Relaxed structures: Fm-3m Pb(111) on P63/mmc InSe(0001)

4 cells of Pb(111) on 3 of InSe(0001), with [1-10] along [1-100]; the film is strained by −0.7% and −0.7% in the plane and +0.9% along its normal. The learned potential PET-MAD placed the film on the substrate, for up to three pairs of terminations. DFT then relaxed up to 6 Å on each side of the interface, with the rest of the substrate held and the rest of the film rigid, and the same atoms of each slab alone.

The interface (In18Pb20Se18), relaxed in r2SCAN+rVV10:
56
Lattice="0 6.9726 0 -6.0385 -3.4863 0 0 0 50.4" pbc="T T F"
Se -6.032 -1.156 6.729
Se -2.006 -1.156 6.729
Se -4.019 2.33 6.729
In -4.02 -2.317 7.999
In -6.033 1.17 7.999
In -2.007 1.17 7.999
In -4.026 -2.324 10.796
In -2.013 1.162 10.796
In 0 4.648 10.796
Se -2.013 -1.162 12.064
Se -4.026 2.324 12.064
Se 0 2.324 12.064
Se -4.026 -2.324 15.193
Se -2.013 1.162 15.193
Se 0 4.648 15.193
In -2.013 -1.162 16.461
In -4.026 2.324 16.461
In 0 2.324 16.461
In -2.013 -1.162 19.252
In -4.026 2.324 19.252
In 0 2.324 19.252
Se -4.026 -2.324 20.519
Se -2.013 1.162 20.519
Se 0 4.648 20.519
Se -2.013 -1.162 23.648
Se -4.026 2.324 23.648
Se 0 2.324 23.648
In -4.025 -2.324 24.907
In -2.013 1.161 24.907
In 0 4.649 24.904
In -6.037 1.164 27.698
In -2.011 1.155 27.702
In -4.015 4.644 27.7
Se -6.033 -1.166 28.987
Se -4.022 2.321 28.997
Se -2.01 5.808 29.005
Pb -3.168 -0.352 32.256
Pb -0.122 1.352 32.256
Pb -3.119 3.127 32.256
Pb -0.124 4.861 32.27
Pb -5.162 -0.374 34.982
Pb -2.137 1.372 34.998
Pb -5.149 3.12 34.987
Pb -2.14 4.864 34.975
Pb -4.114 -2.055 37.827
Pb -1.095 -0.312 37.827
Pb -4.114 1.431 37.827
Pb -1.095 3.174 37.827
Pb -3.111 -0.313 40.771
Pb -0.092 1.43 40.771
Pb -3.111 3.173 40.771
Pb -0.092 4.917 40.771
Pb -5.117 -0.315 43.553
Pb -2.098 1.429 43.553
Pb -5.117 3.172 43.553
Pb -2.098 4.915 43.553

The strained slab of Fm-3m Pb(111) alone (Pb20), relaxed in r2SCAN+rVV10:
20
Lattice="0 6.9726 0 -6.0385 -3.4863 0 0 0 25.6" pbc="T T F"
Pb -3.136 -0.385 7.189
Pb -0.117 1.358 7.189
Pb -3.136 3.101 7.189
Pb -0.117 4.844 7.189
Pb -5.15 -0.39 9.895
Pb -2.131 1.353 9.895
Pb -5.15 3.096 9.895
Pb -2.131 4.84 9.895
Pb -4.123 -2.107 12.794
Pb -1.103 -0.363 12.794
Pb -4.123 1.38 12.794
Pb -1.103 3.123 12.794
Pb -3.119 -0.364 15.738
Pb -0.1 1.379 15.738
Pb -3.119 3.122 15.738
Pb -0.1 4.865 15.738
Pb -5.126 -0.366 18.52
Pb -2.107 1.377 18.52
Pb -5.126 3.121 18.52
Pb -2.107 4.864 18.52
